Relaxed structures from a DFT study of interstitial Pt in Ta2O5 (C2/c)

They can include metastable forms and reference structures, such as a clean host or a free molecule. Learned potentials proposed many of the starting structures, and made any amorphous part.

A periodic cell (O120PtTa48, charge +2), relaxed in r2SCAN:
169
Lattice="-12.8228 0 -0.0563 -3.7247 7.3006 -10.7666 -3.7247 -7.3006 -10.7666" pbc="T T T"
O -17.838 -0.341 -20.904
O -7.781 0.52 -20.179
O -10.599 -0.381 -19.54
O -13.091 0.257 -19.02
O -16.019 -0.253 -18.758
O -12.087 -2.091 -18.169
O -18.524 0.392 -18.193
Ta -10.242 -1.223 -17.581
Ta -16.607 1.263 -17.616
O -8.469 -0.495 -17.507
Ta -13.066 1.232 -17.46
O -14.848 1.956 -17.535
Ta -6.71 -1.23 -17.381
O -17.675 -2.078 -16.884
O -11.252 0.341 -16.869
O -17.657 2.784 -16.881
O -7.383 -2.724 -16.323
O -13.773 -0.262 -16.345
O -7.334 2.154 -16.314
O -16.64 0.27 -16.061
O -10.238 -2.168 -16.009
O -10.229 2.695 -16.043
O -12.757 -2.772 -15.485
O -6.34 -0.352 -15.469
O -12.733 2.079 -15.505
Ta -10.932 -3.665 -14.9
Ta -17.308 -1.223 -14.947
Ta -10.901 1.192 -14.911
Ta -17.282 3.613 -14.922
O -9.157 -4.394 -14.832
O -15.539 -1.937 -14.807
Ta -13.76 -1.202 -14.77
O -9.121 0.488 -14.832
O -15.524 2.899 -14.849
Ta -13.745 3.616 -14.774
Ta -7.397 -3.694 -14.748
Ta -7.354 1.193 -14.721
O -5.524 -2.782 -14.151
O -11.916 -0.342 -14.183
O -11.926 4.517 -14.179
O -5.506 2.087 -14.148
O -14.448 5.123 -13.669
O -14.433 -4.591 -13.616
O -8.029 -2.169 -13.642
O -14.426 0.274 -13.636
O -8.021 2.7 -13.622
O -17.291 -5.103 -13.389
O -17.322 -0.27 -13.371
O -17.312 4.582 -13.358
O -10.909 -2.692 -13.343
O -10.904 2.167 -13.347
O -7.043 -4.526 -12.81
O -13.39 -2.07 -12.826
O -7 0.344 -12.792
O -13.416 2.775 -12.809
O -7.006 5.204 -12.79
Ta -5.264 -3.643 -12.273
Ta -11.571 -6.118 -12.242
Ta -11.521 -1.183 -12.201
O -9.769 -0.451 -12.16
Ta -5.159 1.242 -12.2
O -16.203 1.935 -12.156
Ta -11.574 3.67 -12.237
Ta -5.165 6.084 -12.195
O -9.816 -5.369 -12.137
Ta -14.274 -3.608 -12.097
Ta -8.018 -1.206 -12.074
Ta -14.426 1.236 -12.064
Ta -8.024 3.665 -12.05
O -9.801 4.375 -12.138
Ta -14.45 6.069 -12.104
Ta -8.054 -6.094 -12.015
O -16.225 -2.93 -12.004
O -12.609 -4.546 -11.502
O -6.177 -2.078 -11.465
O -12.594 0.328 -11.468
O -6.186 2.778 -11.462
O -12.601 5.215 -11.487
O -8.658 -2.706 -10.95
O -15.108 -0.293 -10.952
O -15.106 4.595 -10.957
O -8.703 2.174 -10.925
O -8.737 7.004 -10.932
O -15.17 -5.048 -10.84
O -5.34 -4.735 -10.759
O -11.596 -7.046 -10.651
O -11.405 -2.193 -10.681
O -11.579 2.709 -10.659
O -5.177 0.285 -10.623
O -5.164 5.132 -10.617
O -13.787 -2.643 -10.178
O -7.716 -5.256 -10.086
O -7.713 -0.33 -10.097
O -14.094 2.085 -10.119
O -7.68 4.517 -10.098
Pt -16.23 -3.52 -10.026
Ta -5.886 -6.162 -9.508
O -10.434 -4.403 -9.464
Ta -12.206 -3.64 -9.504
Ta -5.963 -1.147 -9.499
Ta -12.241 1.225 -9.542
Ta -5.839 3.628 -9.511
Ta -12.233 6.038 -9.542
Ta -8.691 -3.668 -9.373
Ta -15.018 -1.196 -9.358
O -10.479 0.495 -9.444
O -4.063 2.925 -9.411
Ta -15.114 3.631 -9.382
O -10.482 5.323 -9.428
Ta -8.708 6.038 -9.357
Ta -15.07 -6.235 -9.284
O -4.124 -1.815 -9.259
Ta -8.724 1.244 -9.338
O -13.29 -5.181 -8.787
O -6.841 -2.773 -8.785
O -13.25 -0.337 -8.774
O -6.873 2.098 -8.766
O -13.275 4.524 -8.807
O -9.353 -2.163 -8.256
O -3.031 -4.501 -8.241
O -2.932 0.289 -8.215
O -9.396 2.724 -8.234
O -2.945 5.16 -8.218
O -5.836 -5.122 -7.985
O -12.252 2.18 -7.968
O -12.188 -2.698 -7.932
O -5.883 -0.238 -7.918
O -5.846 4.587 -7.936
O -8.335 -4.518 -7.421
O -14.73 -2.098 -7.425
O -8.363 0.362 -7.402
O -14.77 2.793 -7.434
Ta -12.933 3.672 -6.851
Ta -6.509 -3.637 -6.836
Ta -12.9 -1.194 -6.822
Ta -6.528 1.271 -6.801
O -4.725 -2.914 -6.712
Ta -9.361 -1.2 -6.686
O -11.132 -0.479 -6.744
O -4.738 1.942 -6.727
Ta -9.397 3.687 -6.654
O -11.164 4.4 -6.748
Ta -2.961 1.242 -6.642
Ta -2.958 -3.576 -6.527
O -7.518 -2.085 -6.096
O -13.932 0.347 -6.107
O -7.552 2.797 -6.081
O -10.024 -2.711 -5.569
O -3.619 -0.271 -5.528
O -10.052 2.174 -5.542
O -12.913 -2.164 -5.258
O -12.932 2.706 -5.286
O -6.524 0.281 -5.244
O -2.608 -2.772 -4.69
O -9.025 -0.352 -4.727
O -2.618 2.088 -4.694
Ta -7.171 -1.249 -4.164
Ta -13.587 1.194 -4.177
O -5.399 -1.944 -4.054
O -11.816 0.493 -4.07
Ta -10.032 1.175 -3.997
Ta -3.636 -1.201 -3.937
O -1.79 -0.338 -3.367
O -8.215 2.081 -3.397
O -4.324 0.275 -2.846
O -7.187 -0.294 -2.574
O -9.709 0.337 -2.041
O -12.49 -0.494 -1.394
O -2.507 0.286 -0.696

A periodic cell (O120PtTa48), relaxed in r2SCAN:
169
Lattice="-12.8228 0 -0.0563 -3.7247 7.3006 -10.7666 -3.7247 -7.3006 -10.7666" pbc="T T T"
O -17.817 -0.339 -20.896
O -7.779 0.501 -20.147
O -10.587 -0.381 -19.542
O -13.089 0.263 -19.016
O -15.98 -0.26 -18.743
O -12.078 -2.086 -18.178
O -18.489 0.362 -18.206
Ta -10.244 -1.216 -17.577
Ta -16.641 1.251 -17.633
O -8.471 -0.491 -17.501
Ta -13.094 1.237 -17.451
O -14.868 1.951 -17.538
Ta -6.692 -1.191 -17.412
O -17.663 -2.06 -16.89
O -11.255 0.344 -16.864
O -17.655 2.793 -16.876
O -7.348 -2.698 -16.302
O -13.764 -0.264 -16.337
O -7.341 2.169 -16.291
O -16.65 0.298 -16.057
O -10.234 -2.167 -16.011
O -10.258 2.702 -16.036
O -12.749 -2.778 -15.493
O -6.34 -0.334 -15.472
O -12.753 2.084 -15.498
Ta -17.313 -1.21 -14.96
Ta -10.913 -3.684 -14.91
O -15.541 -1.918 -14.906
Ta -10.915 1.2 -14.914
Ta -17.303 3.626 -14.925
O -9.132 -4.383 -14.823
Ta -13.765 -1.229 -14.771
O -9.136 0.496 -14.828
O -15.536 2.914 -14.839
Ta -13.76 3.633 -14.765
Ta -7.368 -3.66 -14.725
Ta -7.364 1.201 -14.724
O -11.931 -0.34 -14.185
O -11.925 4.525 -14.179
O -5.529 -2.745 -14.147
O -5.514 2.091 -14.143
O -8.074 -2.145 -13.65
O -14.384 -4.62 -13.641
O -14.436 0.27 -13.642
O -8.026 2.714 -13.62
O -14.441 5.133 -13.646
O -17.326 -5.096 -13.383
O -17.323 -0.256 -13.383
O -17.312 4.59 -13.355
O -10.917 -2.703 -13.348
O -10.912 2.176 -13.35
O -7.003 -4.49 -12.778
O -13.416 -2.08 -12.825
O -7.025 0.362 -12.792
O -13.419 2.782 -12.809
O -7.004 5.216 -12.785
O -16.145 -2.9 -12.442
Ta -11.573 -6.066 -12.225
Ta -5.149 -3.526 -12.237
Ta -11.592 -1.198 -12.232
O -9.845 -0.446 -12.157
Ta -5.171 1.241 -12.206
O -16.217 1.941 -12.161
Ta -11.575 3.687 -12.245
Ta -5.165 6.099 -12.201
O -9.795 -5.357 -12.132
Ta -14.423 -3.623 -12.095
Ta -8.075 -1.177 -12.08
Ta -14.436 1.241 -12.077
O -9.8 4.389 -12.144
Ta -14.44 6.101 -12.083
Ta -8.012 -6.041 -12.041
Ta -8.024 3.676 -12.049
O -6.291 -2.039 -11.555
O -12.583 -4.526 -11.492
O -12.608 0.351 -11.485
O -6.184 2.78 -11.461
O -12.598 5.219 -11.493
O -15.116 -0.28 -10.967
O -15.121 -5.096 -10.928
O -8.735 -2.682 -10.942
O -8.698 2.178 -10.932
O -15.101 4.606 -10.95
O -8.699 7.049 -10.917
O -5.124 -4.79 -10.762
O -11.579 -7.034 -10.655
O -11.558 -2.161 -10.663
O -5.17 0.236 -10.656
O -11.571 2.723 -10.667
O -5.17 5.143 -10.624
O -14.038 -2.76 -10.153
O -7.655 -5.193 -10.098
O -7.71 -0.337 -10.117
O -14.089 2.098 -10.129
O -7.68 4.527 -10.103
Pt -4.294 -3.264 -9.766
Ta -5.897 -1.228 -9.561
Ta -12.232 1.24 -9.554
Ta -5.865 -6.179 -9.495
O -10.48 -4.388 -9.452
Ta -12.243 -3.655 -9.54
O -10.474 0.507 -9.458
Ta -5.839 3.636 -9.511
O -10.483 5.342 -9.458
Ta -12.248 6.066 -9.545
Ta -15.087 -6.121 -9.379
Ta -8.714 -3.649 -9.372
Ta -14.978 -1.164 -9.365
Ta -8.699 1.215 -9.357
O -4.061 2.936 -9.422
Ta -15.108 3.64 -9.38
Ta -8.717 6.055 -9.368
O -4.009 -1.501 -8.944
O -13.273 -5.204 -8.804
O -13.212 -0.341 -8.8
O -6.867 2.105 -8.784
O -13.267 4.534 -8.808
O -6.966 -2.749 -8.74
O -15.601 0.43 -8.285
O -9.378 2.723 -8.257
O -2.944 -4.58 -8.19
O -9.423 -2.164 -8.244
O -2.958 5.159 -8.223
O -5.879 -5.14 -7.965
O -12.247 -2.694 -7.968
O -5.975 -0.262 -7.951
O -12.256 2.187 -7.976
O -5.84 4.595 -7.937
O -8.37 -4.521 -7.412
O -14.727 -2.076 -7.408
O -8.403 0.373 -7.407
O -14.756 2.851 -7.412
Ta -6.535 -3.626 -6.836
Ta -12.907 -1.196 -6.818
Ta -6.504 1.225 -6.841
O -4.729 1.93 -6.752
Ta -12.916 3.69 -6.848
O -11.135 4.388 -6.769
O -4.739 -2.958 -6.709
Ta -9.368 -1.19 -6.685
O -11.141 -0.476 -6.743
Ta -9.366 3.664 -6.673
Ta -2.94 -3.608 -6.593
Ta -2.928 1.276 -6.631
O -7.534 -2.084 -6.089
O -13.915 0.357 -6.1
O -7.532 2.785 -6.094
O -10.043 -2.702 -5.559
O -10.038 2.162 -5.56
O -3.607 -0.263 -5.548
O -12.9 -2.162 -5.255
O -6.516 0.276 -5.255
O -12.913 2.72 -5.284
O -2.6 -2.768 -4.687
O -9.018 -0.356 -4.723
O -2.603 2.108 -4.685
Ta -13.584 1.219 -4.155
O -5.392 -1.926 -4.056
Ta -7.172 -1.225 -4.149
O -11.813 0.495 -4.066
Ta -3.622 -1.204 -3.964
Ta -10.033 1.184 -3.997
O -1.781 -0.337 -3.37
O -8.184 2.07 -3.411
O -4.288 0.29 -2.846
O -7.177 -0.274 -2.57
O -9.688 0.336 -2.038
O -12.491 -0.484 -1.389
O -2.483 0.318 -0.686

A periodic cell (O120PtTa48, charge +1, atomic moments summing to 0.9 μB), relaxed in r2SCAN:
169
Lattice="-12.8228 0 -0.0563 -3.7247 7.3006 -10.7666 -3.7247 -7.3006 -10.7666" pbc="T T T"
O -17.818 -0.358 -20.881
O -7.777 0.479 -20.136
O -10.594 -0.392 -19.525
O -13.09 0.249 -19.001
O -15.982 -0.268 -18.732
O -12.082 -2.096 -18.162
O -18.486 0.362 -18.187
Ta -10.243 -1.229 -17.561
Ta -16.628 1.245 -17.619
O -8.474 -0.493 -17.492
O -14.858 1.945 -17.528
Ta -6.694 -1.192 -17.405
Ta -13.084 1.226 -17.437
O -17.67 -2.068 -16.876
O -11.256 0.331 -16.851
O -17.648 2.786 -16.871
O -7.368 -2.705 -16.308
O -13.77 -0.272 -16.318
O -7.337 2.17 -16.288
O -10.238 -2.173 -15.991
O -16.637 0.284 -16.04
O -10.237 2.68 -16.038
O -12.758 -2.782 -15.475
O -6.344 -0.342 -15.462
O -12.744 2.081 -15.491
Ta -17.316 -1.209 -14.952
Ta -10.934 -3.678 -14.891
Ta -10.915 1.189 -14.9
Ta -17.299 3.616 -14.92
O -9.156 -4.398 -14.823
O -15.554 -1.944 -14.824
O -9.136 0.485 -14.816
O -15.531 2.908 -14.836
Ta -13.757 3.63 -14.76
Ta -7.402 -3.673 -14.745
Ta -13.775 -1.23 -14.748
Ta -7.365 1.2 -14.722
O -11.934 -0.351 -14.167
O -11.92 4.523 -14.176
O -5.533 -2.767 -14.144
O -5.511 2.082 -14.138
O -14.432 -4.604 -13.623
O -8.066 -2.162 -13.637
O -14.433 0.275 -13.631
O -8.025 2.705 -13.612
O -14.438 5.13 -13.642
O -17.303 -5.08 -13.418
O -17.329 -0.268 -13.369
O -10.927 -2.709 -13.324
O -10.908 2.174 -13.344
O -17.311 4.576 -13.347
O -7.03 -4.518 -12.784
O -13.431 -2.086 -12.795
O -7.024 0.354 -12.783
O -13.411 2.786 -12.805
O -7.001 5.203 -12.785
Ta -5.258 -3.592 -12.293
Ta -11.583 -6.084 -12.215
Ta -11.593 -1.196 -12.211
Ta -5.168 1.243 -12.205
O -16.214 1.94 -12.155
Ta -11.568 3.693 -12.244
Ta -5.164 6.079 -12.195
O -9.81 -5.365 -12.122
Ta -14.395 -3.652 -12.06
O -16.223 -2.938 -12.108
Ta -8.068 -1.181 -12.073
O -9.839 -0.46 -12.139
Ta -14.429 1.253 -12.07
O -9.794 4.39 -12.14
Ta -14.447 6.089 -12.075
Ta -8.045 -6.09 -12.02
Ta -8.021 3.67 -12.044
O -12.596 -4.523 -11.477
O -6.28 -2.056 -11.534
O -12.595 0.359 -11.474
O -6.183 2.775 -11.452
O -12.597 5.218 -11.487
O -15.088 -0.272 -10.959
O -15.097 -5.134 -10.909
O -8.721 -2.688 -10.931
O -8.697 2.174 -10.923
O -15.105 4.597 -10.944
O -8.727 7.024 -10.905
O -5.135 -4.874 -10.823
O -11.556 2.733 -10.659
O -11.585 -7.038 -10.641
O -11.568 -2.165 -10.644
O -5.162 0.241 -10.65
O -5.165 5.133 -10.612
O -7.655 -5.213 -10.101
O -14.046 -2.762 -10.108
O -7.689 -0.338 -10.101
O -14.08 2.101 -10.119
O -7.679 4.52 -10.091
Pt -4.269 -3.348 -9.863
Ta -12.211 1.261 -9.551
Ta -5.865 -6.217 -9.499
Ta -12.233 -3.66 -9.513
Ta -5.886 -1.204 -9.538
Ta -5.836 3.632 -9.502
Ta -12.252 6.056 -9.533
Ta -15.083 -6.145 -9.354
O -10.467 -4.388 -9.442
Ta -8.697 -3.664 -9.368
O -10.464 0.502 -9.448
O -4.061 2.926 -9.409
Ta -15.11 3.634 -9.371
O -10.489 5.324 -9.44
Ta -14.929 -1.132 -9.347
Ta -8.694 1.218 -9.347
Ta -8.727 6.031 -9.345
O -3.975 -1.567 -9.043
O -13.265 -5.21 -8.785
O -6.897 -2.767 -8.762
O -13.192 -0.324 -8.777
O -6.863 2.099 -8.77
O -13.271 4.529 -8.799
O -15.631 0.411 -8.275
O -2.953 -4.572 -8.196
O -9.376 -2.172 -8.24
O -9.378 2.715 -8.239
O -2.956 5.155 -8.213
O -5.837 -5.111 -8.012
O -12.242 2.196 -7.969
O -12.229 -2.697 -7.945
O -5.934 -0.259 -7.943
O -5.842 4.586 -7.923
O -8.344 -4.536 -7.412
O -14.714 -2.072 -7.396
O -8.378 0.364 -7.399
O -14.759 2.834 -7.407
Ta -6.522 -3.639 -6.825
Ta -12.892 -1.2 -6.798
Ta -6.513 1.24 -6.821
Ta -12.923 3.687 -6.842
O -4.729 -2.953 -6.729
Ta -9.356 -1.198 -6.676
O -11.124 -0.481 -6.737
O -4.734 1.936 -6.739
Ta -9.38 3.662 -6.658
O -11.143 4.393 -6.747
Ta -2.933 -3.606 -6.594
Ta -2.943 1.269 -6.62
O -7.519 -2.091 -6.085
O -13.918 0.353 -6.099
O -7.541 2.781 -6.077
O -10.031 -2.708 -5.558
O -3.609 -0.268 -5.538
O -10.047 2.161 -5.541
O -12.917 2.705 -5.289
O -12.89 -2.163 -5.237
O -6.514 0.274 -5.248
O -2.594 -2.774 -4.684
O -9.018 -0.352 -4.718
O -2.614 2.103 -4.682
Ta -13.583 1.196 -4.173
O -5.395 -1.937 -4.053
Ta -7.168 -1.23 -4.143
O -11.814 0.483 -4.062
Ta -3.622 -1.219 -3.958
Ta -10.037 1.177 -3.983
O -1.785 -0.339 -3.361
O -8.212 2.076 -3.389
O -4.303 0.269 -2.839
O -7.183 -0.275 -2.563
O -9.698 0.34 -2.027
O -12.495 -0.491 -1.386
O -2.507 0.279 -0.679

A periodic cell (O120PtTa48, charge +3, atomic moments summing to 0.9 μB), relaxed in r2SCAN:
169
Lattice="-12.8228 0 -0.0563 -3.7247 7.3006 -10.7666 -3.7247 -7.3006 -10.7666" pbc="T T T"
O -17.829 -0.37 -20.898
O -7.782 0.51 -20.175
Ta -18.791 1.027 -20.047
O -10.585 -0.371 -19.527
O -13.083 0.264 -19.02
O -16.008 -0.253 -18.754
O -12.081 -2.088 -18.163
O -18.513 0.375 -18.186
Ta -10.235 -1.223 -17.567
Ta -16.601 1.262 -17.612
O -8.464 -0.495 -17.49
Ta -13.063 1.236 -17.457
O -14.846 1.96 -17.537
Ta -6.707 -1.233 -17.372
O -17.674 -2.08 -16.872
O -11.252 0.339 -16.858
O -17.653 2.786 -16.883
O -13.778 -0.262 -16.351
O -7.387 -2.726 -16.309
O -7.333 2.157 -16.309
O -16.632 0.279 -16.051
O -10.237 -2.166 -15.991
O -10.228 2.698 -16.032
O -12.759 -2.771 -15.479
O -6.337 -0.35 -15.46
O -12.732 2.077 -15.501
Ta -10.938 -3.66 -14.888
Ta -17.306 -1.206 -14.945
Ta -10.898 1.195 -14.908
Ta -17.282 3.613 -14.911
O -9.161 -4.391 -14.806
O -15.543 -1.936 -14.807
Ta -13.77 -1.196 -14.777
O -9.121 0.489 -14.816
O -15.521 2.902 -14.846
Ta -13.743 3.619 -14.78
Ta -7.411 -3.679 -14.731
Ta -7.353 1.199 -14.716
O -11.921 -0.346 -14.164
O -11.917 4.517 -14.182
O -5.518 -2.778 -14.139
O -5.503 2.087 -14.141
O -14.45 -4.594 -13.683
O -14.439 5.128 -13.677
O -8.028 -2.165 -13.622
O -14.425 0.282 -13.639
O -8.011 2.708 -13.618
O -17.298 -5.12 -13.365
O -17.322 -0.27 -13.361
O -17.31 4.591 -13.354
O -10.926 -2.698 -13.318
O -10.902 2.167 -13.342
O -7.022 -4.52 -12.773
O -13.415 -2.073 -12.825
O -7.005 0.348 -12.778
O -13.409 2.789 -12.812
O -6.999 5.219 -12.777
Ta -5.277 -3.629 -12.297
Ta -11.565 -6.129 -12.247
Ta -14.263 -3.648 -12.162
Ta -11.552 -1.167 -12.212
Ta -5.156 1.245 -12.191
O -16.206 1.947 -12.158
Ta -11.56 3.683 -12.245
Ta -5.157 6.096 -12.188
O -9.814 -5.368 -12.122
Ta -8.02 -1.192 -12.053
O -9.79 -0.47 -12.122
Ta -14.423 1.262 -12.077
O -9.79 4.384 -12.138
Ta -14.44 6.064 -12.107
Ta -8.054 -6.101 -12.002
O -16.206 -2.976 -12.011
Ta -8.014 3.67 -12.043
O -12.62 -4.537 -11.504
O -6.174 -2.074 -11.464
O -12.596 0.354 -11.477
O -6.179 2.781 -11.454
O -12.592 5.217 -11.489
O -15.102 4.591 -10.959
O -15.148 -5.134 -10.889
O -8.676 -2.703 -10.94
O -15.106 -0.257 -10.949
O -8.694 2.173 -10.924
O -8.708 7.006 -10.92
O -11.598 -7.044 -10.651
O -5.247 -4.613 -10.652
O -11.595 -2.178 -10.662
O -11.566 2.727 -10.656
O -5.158 0.279 -10.615
O -5.168 5.144 -10.612
O -7.685 -5.235 -10.086
Pt -16.174 -3.617 -10.056
O -14.035 -2.729 -10.111
O -7.694 -0.337 -10.086
O -14.086 2.098 -10.118
O -7.675 4.518 -10.089
Ta -5.883 -6.158 -9.492
Ta -12.226 -3.661 -9.498
Ta -5.934 -1.155 -9.494
Ta -12.222 1.257 -9.55
Ta -5.833 3.634 -9.503
Ta -12.225 6.034 -9.535
O -10.461 -4.378 -9.448
Ta -8.688 -3.659 -9.364
O -10.473 0.5 -9.443
O -4.058 2.932 -9.407
Ta -15.109 3.638 -9.38
O -10.47 5.324 -9.427
O -4.092 -1.883 -9.301
Ta -15.035 -1.069 -9.315
Ta -8.713 1.244 -9.337
Ta -8.7 6.034 -9.339
O -13.296 -5.202 -8.795
O -6.845 -2.771 -8.782
O -13.26 -0.317 -8.78
O -6.863 2.097 -8.761
O -13.267 4.525 -8.798
O -9.359 -2.159 -8.263
O -3.005 -4.534 -8.237
O -2.984 0.34 -8.204
O -9.384 2.725 -8.235
O -2.943 5.163 -8.21
O -5.832 -5.129 -7.963
O -12.249 2.183 -7.962
O -12.235 -2.694 -7.945
O -5.853 -0.241 -7.917
O -5.843 4.591 -7.926
O -8.334 -4.515 -7.419
O -14.755 -2.072 -7.419
O -8.352 0.357 -7.402
O -14.769 2.797 -7.42
Ta -6.504 -3.638 -6.83
Ta -12.908 -1.19 -6.808
Ta -6.532 1.267 -6.801
Ta -12.928 3.674 -6.839
O -4.717 -2.922 -6.722
Ta -9.363 -1.202 -6.689
O -11.135 -0.488 -6.749
O -4.745 1.964 -6.703
Ta -9.39 3.682 -6.652
O -11.157 4.396 -6.741
Ta -2.975 1.285 -6.591
Ta -2.949 -3.575 -6.528
O -7.514 -2.086 -6.097
O -13.937 0.354 -6.103
O -7.545 2.797 -6.071
O -10.021 -2.716 -5.579
O -10.041 2.154 -5.56
O -3.619 -0.259 -5.518
O -12.913 -2.165 -5.256
O -12.931 2.707 -5.272
O -6.521 0.279 -5.244
O -2.605 -2.772 -4.69
O -9.017 -0.367 -4.733
O -2.621 2.098 -4.676
Ta -7.157 -1.256 -4.168
Ta -13.574 1.192 -4.167
O -5.388 -1.946 -4.053
O -11.812 0.478 -4.075
Ta -10.022 1.151 -4.019
Ta -3.626 -1.2 -3.932
O -1.785 -0.335 -3.364
O -8.221 2.078 -3.396
O -4.312 0.281 -2.837
O -7.18 -0.295 -2.575
O -9.708 0.34 -2.044
O -12.48 -0.497 -1.393
O -2.467 0.342 -0.684

A periodic cell (O120PtTa48, charge +5, atomic moments summing to 0.9 μB), relaxed in r2SCAN:
169
Lattice="-12.8228 0 -0.0563 -3.7247 7.3006 -10.7666 -3.7247 -7.3006 -10.7666" pbc="T T T"
O -17.832 -0.375 -20.919
O -7.774 0.523 -20.222
Ta -18.78 0.972 -20.01
O -10.567 -0.379 -19.52
O -13.061 0.274 -19.049
O -16.019 -0.242 -18.774
O -12.081 -2.089 -18.176
O -18.526 0.378 -18.185
Ta -16.567 1.298 -17.65
Ta -10.222 -1.245 -17.557
O -14.822 1.98 -17.567
O -8.463 -0.496 -17.5
Ta -13.035 1.233 -17.478
Ta -6.715 -1.258 -17.368
O -17.675 -2.073 -16.883
O -11.248 0.329 -16.868
O -17.646 2.795 -16.921
O -13.784 -0.258 -16.391
O -7.412 -2.744 -16.321
O -7.325 2.159 -16.34
O -16.604 0.317 -16.073
O -10.228 -2.173 -15.974
O -10.215 2.695 -16.044
O -12.765 -2.769 -15.495
O -6.332 -0.349 -15.479
O -12.722 2.07 -15.518
Ta -17.277 -1.141 -15.002
Ta -10.983 -3.652 -14.889
Ta -10.885 1.2 -14.92
O -15.518 2.899 -14.868
Ta -17.277 3.612 -14.924
O -9.202 -4.418 -14.81
O -15.541 -1.93 -14.83
Ta -13.781 -1.17 -14.808
O -9.114 0.485 -14.826
Ta -13.739 3.613 -14.804
Ta -7.485 -3.697 -14.746
Ta -7.351 1.213 -14.742
O -5.49 -2.765 -14.174
O -11.919 -0.356 -14.164
O -5.498 2.085 -14.159
O -11.906 4.512 -14.199
O -14.483 -4.593 -13.751
O -14.42 0.3 -13.668
O -14.434 5.129 -13.711
O -8.014 -2.178 -13.627
O -8 2.712 -13.637
O -17.318 -0.266 -13.383
O -17.304 4.594 -13.369
O -17.295 -5.149 -13.335
O -10.951 -2.715 -13.304
O -10.895 2.16 -13.347
O -13.444 -2.068 -12.863
O -7.008 -4.511 -12.776
O -7.003 0.339 -12.791
O -13.402 2.8 -12.829
O -6.992 5.229 -12.784
Ta -5.314 -3.587 -12.46
Ta -11.563 -6.157 -12.273
Ta -11.546 3.696 -12.274
Ta -14.253 -3.654 -12.249
Ta -11.572 -1.149 -12.237
Ta -5.151 1.245 -12.207
O -16.206 1.954 -12.179
O -9.778 4.388 -12.155
Ta -5.144 6.099 -12.198
O -9.813 -5.375 -12.115
Ta -8.016 -1.185 -12.059
O -9.801 -0.501 -12.107
Ta -14.421 1.281 -12.1
Ta -8.002 3.667 -12.056
Ta -14.436 6.049 -12.135
Ta -8.063 -6.125 -11.993
O -16.215 -3.02 -12.036
O -12.666 -4.537 -11.516
O -6.162 -2.108 -11.472
O -12.587 0.375 -11.5
O -6.17 2.778 -11.464
O -12.586 5.223 -11.504
O -8.674 -2.707 -10.953
O -15.091 -0.238 -10.967
O -15.099 4.589 -10.98
O -15.164 -5.143 -10.905
O -8.681 2.162 -10.946
O -8.67 7.007 -10.912
O -11.603 -7.042 -10.663
O -11.78 -2.179 -10.68
O -11.551 2.751 -10.663
O -5.13 0.256 -10.636
O -5.172 5.154 -10.619
O -5.056 -4.475 -10.532
O -7.596 -5.192 -10.115
Pt -16.174 -3.677 -10.134
O -14.345 -2.823 -10.078
O -7.665 -0.356 -10.1
O -14.079 2.105 -10.13
O -7.675 4.513 -10.097
Ta -12.198 1.289 -9.58
Ta -5.902 -6.194 -9.481
O -10.471 -4.36 -9.459
Ta -12.222 -3.685 -9.526
Ta -5.911 -1.15 -9.51
O -10.466 0.495 -9.461
Ta -5.825 3.634 -9.515
Ta -12.224 6.028 -9.549
Ta -8.672 -3.638 -9.368
O -4.043 -1.959 -9.364
Ta -8.705 1.247 -9.351
O -4.053 2.934 -9.416
Ta -15.107 3.642 -9.396
O -10.469 5.318 -9.437
Ta -15.044 -0.943 -9.284
Ta -8.704 6.001 -9.325
O -13.309 -5.219 -8.82
O -6.833 -2.771 -8.796
O -13.261 -0.314 -8.807
O -6.855 2.089 -8.775
O -13.264 4.526 -8.805
O -3.022 -4.527 -8.294
O -9.355 -2.154 -8.292
O -9.383 2.723 -8.259
O -3.057 0.39 -8.215
O -2.935 5.176 -8.229
O -5.818 -5.138 -7.972
O -12.284 -2.697 -7.99
O -12.253 2.175 -7.965
O -5.822 -0.247 -7.934
O -5.845 4.584 -7.928
O -8.318 -4.514 -7.444
O -14.775 -2.039 -7.431
O -8.34 0.348 -7.421
O -14.773 2.801 -7.423
Ta -6.489 -3.639 -6.844
Ta -12.917 -1.193 -6.819
O -11.135 -0.503 -6.77
Ta -6.541 1.266 -6.816
Ta -12.932 3.665 -6.848
O -11.161 4.388 -6.752
O -4.707 -2.919 -6.748
Ta -9.366 -1.208 -6.702
O -4.755 1.982 -6.689
Ta -9.4 3.665 -6.665
Ta -2.994 1.32 -6.557
Ta -2.939 -3.565 -6.549
O -7.503 -2.091 -6.11
O -13.939 0.358 -6.105
O -7.55 2.791 -6.082
O -10.009 -2.729 -5.609
O -10.04 2.135 -5.586
O -3.618 -0.25 -5.524
O -12.909 -2.169 -5.273
O -6.521 0.273 -5.26
O -12.945 2.709 -5.265
O -9.015 -0.38 -4.758
O -2.604 -2.77 -4.722
O -2.636 2.108 -4.669
Ta -7.136 -1.271 -4.197
Ta -13.559 1.181 -4.177
O -5.375 -1.951 -4.061
O -11.814 0.46 -4.089
Ta -10.014 1.123 -4.046
Ta -3.613 -1.196 -3.937
O -1.781 -0.335 -3.374
O -8.245 2.074 -3.403
O -4.3 0.291 -2.844
O -7.176 -0.299 -2.594
O -9.713 0.345 -2.063
O -12.471 -0.497 -1.409
O -2.415 0.403 -0.682
